Relaxed crystal structures

Zn2Ni3TeO8 (R-3m), relaxed in r2SCAN:
{"group": "R-3m", "cell": {"a": 5.906, "c": 15.111}, "sites": [["Zn", "6c", 0, 0, 0.3589], ["Ni", "9d", 0.5, 0, 0.5], ["Te", "3a", 0, 0, 0], ["O", "6c", 0, 0, 0.2335], ["O", "18h", 0.1518, 0.8482, 0.0779]]}

LiNi3Fe2O8 (R-3m), relaxed in r2SCAN:
{"group": "R-3m", "cell": {"a": 5.764, "c": 13.958}, "sites": [["Fe", "6c", 0, 0, 0.386], ["Ni", "9d", 0.5, 0, 0.5], ["Li", "3a", 0, 0, 0], ["O", "6c", 0, 0, 0.2547], ["O", "18h", 0.1533, 0.8467, 0.0952]]}

K2LiNi3O8 (R-3m), relaxed in r2SCAN:
{"group": "R-3m", "cell": {"a": 5.621, "c": 18.611}, "sites": [["K", "6c", 0, 0, 0.1613], ["Ni", "9e", 0.5, 0, 0], ["Li", "3a", 0, 0, 0], ["O", "6c", 0, 0, 0.3851], ["O", "18h", 0.8223, 0.1777, 0.0526]]}

Zn2Ni3GaO8 (C2/m), relaxed in r2SCAN:
{"group": "C2/m", "cell": {"a": 10.024, "b": 5.835, "c": 5.802, "beta": 125.24}, "sites": [["Zn", "4i", 0.3813, 0, 0.1327], ["Ni", "2a", 0, 0, 0], ["Ni", "4f", 0.25, 0.25, 0.5], ["Ga", "2c", 0, 0, 0.5], ["O", "4i", 0.2379, 0, 0.7244], ["O", "4i", 0.2501, 0, 0.2853], ["O", "8j", 0.0191, 0.2252, 0.2645]]}

LiNi3Ga2O8 (R-3m), relaxed in r2SCAN:
{"group": "R-3m", "cell": {"a": 5.736, "c": 13.936}, "sites": [["Ga", "6c", 0, 0, 0.386], ["Ni", "9d", 0.5, 0, 0.5], ["Li", "3a", 0, 0, 0], ["O", "6c", 0, 0, 0.2542], ["O", "18h", 0.1543, 0.8457, 0.0945]]}

Li2Ni3VO8 (R3m), relaxed in r2SCAN:
{"group": "R3m", "cell": {"a": 5.728, "c": 13.983}, "sites": [["V", "3a", 0, 0, 0.388], ["Li", "3a", 0, 0, 0.6166], ["Li", "3a", 0, 0, -0.0032], ["Ni", "9b", 0.8251, 0.1749, 0.1684], ["O", "3a", 0, 0, 0.2655], ["O", "3a", 0, 0, 0.7518], ["O", "9b", 0.1647, 0.8353, 0.094], ["O", "9b", 0.851, 0.149, 0.9056]]}

Zn2Ni3GaO8 (R3m), relaxed in r2SCAN:
{"group": "R3m", "cell": {"a": 5.792, "c": 14.304}, "sites": [["Ga", "3a", 0, 0, 0.384], ["Zn", "3a", 0, 0, 0.6169], ["Zn", "3a", 0, 0, 0.0007], ["Ni", "9b", 0.831, 0.169, 0.1669], ["O", "3a", 0, 0, 0.255], ["O", "3a", 0, 0, 0.7505], ["O", "9b", 0.1558, 0.8442, 0.0958], ["O", "9b", 0.8495, 0.1505, 0.9033]]}

Mg2Ni3GaO8 (R3m), relaxed in r2SCAN:
{"group": "R3m", "cell": {"a": 5.797, "c": 14.21}, "sites": [["Ga", "3a", 0, 0, 0.385], ["Mg", "3a", 0, 0, 0.6156], ["Mg", "3a", 0, 0, 0.0002], ["Ni", "9b", 0.8302, 0.1698, 0.1673], ["O", "3a", 0, 0, 0.2555], ["O", "3a", 0, 0, 0.7508], ["O", "9b", 0.1551, 0.8449, 0.095], ["O", "9b", 0.8506, 0.1494, 0.9045]]}

Mg2Ni3GeO8 (R3m), relaxed in r2SCAN:
{"group": "R3m", "cell": {"a": 5.83, "c": 14.245}, "sites": [["Ge", "3a", 0, 0, 0.383], ["Mg", "3a", 0, 0, 0.6212], ["Mg", "3a", 0, 0, 0.0006], ["Ni", "9b", 0.8281, 0.1719, 0.1697], ["O", "3a", 0, 0, 0.2574], ["O", "3a", 0, 0, 0.7577], ["O", "9b", 0.1641, 0.8359, 0.0902], ["O", "9b", 0.8479, 0.1521, 0.9102]]}

Mg2Ni3AlO8 (R3m), relaxed in r2SCAN:
{"group": "R3m", "cell": {"a": 5.754, "c": 14.155}, "sites": [["Al", "3a", 0, 0, 0.385], ["Mg", "3a", 0, 0, 0.616], ["Mg", "3a", 0, 0, 0.0018], ["Ni", "9b", 0.8304, 0.1696, 0.1674], ["O", "3a", 0, 0, 0.26], ["O", "3a", 0, 0, 0.751], ["O", "9b", 0.1601, 0.8399, 0.0942], ["O", "9b", 0.8507, 0.1493, 0.905]]}

Mg2Ni3FeO8 (R3m), relaxed in r2SCAN:
{"group": "R3m", "cell": {"a": 5.813, "c": 14.206}, "sites": [["Fe", "3a", 0, 0, 0.385], ["Mg", "3a", 0, 0, 0.6152], ["Mg", "3a", 0, 0, 0.0001], ["Ni", "9b", 0.8308, 0.1692, 0.1672], ["O", "3a", 0, 0, 0.2558], ["O", "3a", 0, 0, 0.7511], ["O", "9b", 0.1529, 0.8471, 0.0962], ["O", "9b", 0.8507, 0.1493, 0.9044]]}

Mg2Ni3GaO8 (C2/m), relaxed in r2SCAN:
{"group": "C2/m", "cell": {"a": 10.351, "b": 5.665, "c": 5.691, "beta": 122.8}, "sites": [["Mg", "4i", 0.3743, 0, 0.1162], ["Ni", "2a", 0, 0, 0], ["Ni", "4f", 0.25, 0.25, 0.5], ["Ga", "2c", 0, 0, 0.5], ["O", "4i", 0.2325, 0, 0.7058], ["O", "4i", 0.2422, 0, 0.271], ["O", "8j", 0.0089, 0.2264, 0.251]]}

Mg2Ni3GaO8 (Imm2), relaxed in r2SCAN:
{"group": "Imm2", "cell": {"a": 5.845, "b": 5.838, "c": 8.021}, "sites": [["Ga", "2a", 0, 0, 0.125], ["Ni", "2b", 0, 0.5, 0.895], ["Mg", "4d", 0, 0.2494, 0.5136], ["Ni", "4c", 0.2495, 0, 0.7635], ["O", "4d", 0, 0.2665, 0.2607], ["O", "4c", 0.2637, 0, 0.9998], ["O", "4d", 0, 0.2258, 0.7705], ["O", "4c", 0.2381, 0, 0.5319]]}
